Relaxed structures: I4/mcm W2B(101) on P63/mmc Dy(10-10)

2 cells of W2B(101) on 2 of Dy(10-10), with [010] along [0001]; the film is strained by +0.4% and −0.8% in the plane and +0.4% along its normal. The learned potential PET-MAD placed the film on the substrate, for up to three pairs of terminations. DFT then relaxed up to 6 Å on each side of the interface, with the rest of the substrate held and the rest of the film rigid, and the same atoms of each slab alone.

The interface (14 B, 16 Dy and 28 W atoms), relaxed in r2SCAN+rVV10:
58
Lattice="0 5.5633 0 -7.2398 0 0 0 0 38.4" pbc="T T F"
Dy -5.444 4.171 7.504
Dy -1.824 4.171 7.504
Dy -3.635 1.386 8.613
Dy -0.016 1.386 8.613
Dy -3.627 4.171 10.59
Dy -0.007 4.171 10.59
Dy -5.434 1.388 11.673
Dy -1.814 1.388 11.673
Dy -5.398 4.195 13.835
Dy -1.77 4.165 13.796
Dy -0.103 1.35 14.755
Dy -3.63 1.468 14.773
Dy -6.89 3.992 16.969
Dy -3.236 4.338 17.136
Dy -5.525 1.124 17.618
Dy -1.952 1.713 17.985
W -4.41 2.859 19.647
W -0.618 5.384 19.598
B -2.259 3.718 19.866
W -3.686 0.012 20.093
B -5.874 0.964 20.113
W -0.009 2.79 20.07
W -2.191 1.854 21.303
W -5.811 4.636 21.387
B -7.194 0.971 21.562
B -3.601 3.725 21.603
W -1.518 4.692 21.933
W -5.109 1.917 22.011
W -0.123 2.758 23.141
W -3.729 5.537 23.151
B -1.622 0.934 23.488
B -5.246 3.727 23.535
W -6.69 0.015 23.731
W -3.045 2.785 23.724
W -5.237 1.886 24.975
W -1.617 4.668 24.975
B -3.086 0.943 25.265
B -6.706 3.725 25.265
W -0.936 1.891 25.554
W -4.555 4.672 25.554
W -6.747 0.004 26.782
W -3.127 2.786 26.782
B -4.578 0.951 27.069
B -0.958 3.733 27.069
W -2.439 0.008 27.353
W -6.059 2.789 27.353
W -1.038 1.899 28.572
W -4.658 4.681 28.572
B -6.138 0.974 28.84
B -2.518 3.756 28.84
W -3.947 1.86 29.25
W -0.328 4.642 29.25
W -6.135 2.751 30.413
W -2.515 5.533 30.413
B -0.344 0.95 30.676
B -3.963 3.732 30.676
W -1.851 2.673 30.815
W -5.471 5.455 30.815

The strained slab of I4/mcm W2B(101) alone (14 B and 28 W atoms), relaxed in r2SCAN+rVV10:
42
Lattice="0 5.5633 0 -7.2398 0 0 0 0 25.6" pbc="T T F"
B -5.724 0.946 7.321
W -4.31 2.735 7.268
B -2.104 3.727 7.321
W -0.69 5.517 7.268
W -0.013 2.686 7.695
W -3.633 5.467 7.695
W -2.241 1.888 8.805
W -5.861 4.67 8.805
B -0.102 0.959 9.281
B -3.722 3.741 9.281
W -5.148 1.872 9.477
W -1.528 4.653 9.477
W -3.708 0.011 10.704
W -0.088 2.792 10.704
B -1.532 0.936 10.935
B -5.152 3.718 10.935
W -3.023 2.755 11.278
W -6.643 5.537 11.278
W -5.236 1.889 12.508
W -1.616 4.67 12.508
B -3.085 0.946 12.797
B -6.705 3.727 12.797
W -0.935 1.893 13.086
W -4.555 4.675 13.086
W -6.747 0.007 14.314
W -3.127 2.788 14.314
B -4.577 0.954 14.601
B -0.957 3.735 14.601
W -2.439 0.01 14.885
W -6.058 2.792 14.885
W -1.037 1.901 16.104
W -4.657 4.683 16.104
B -6.137 0.977 16.372
B -2.517 3.758 16.372
W -3.947 1.863 16.782
W -0.327 4.644 16.782
W -6.134 2.754 17.945
W -2.514 5.535 17.945
B -0.343 0.953 18.208
B -3.963 3.734 18.208
W -1.851 2.676 18.348
W -5.471 5.457 18.348
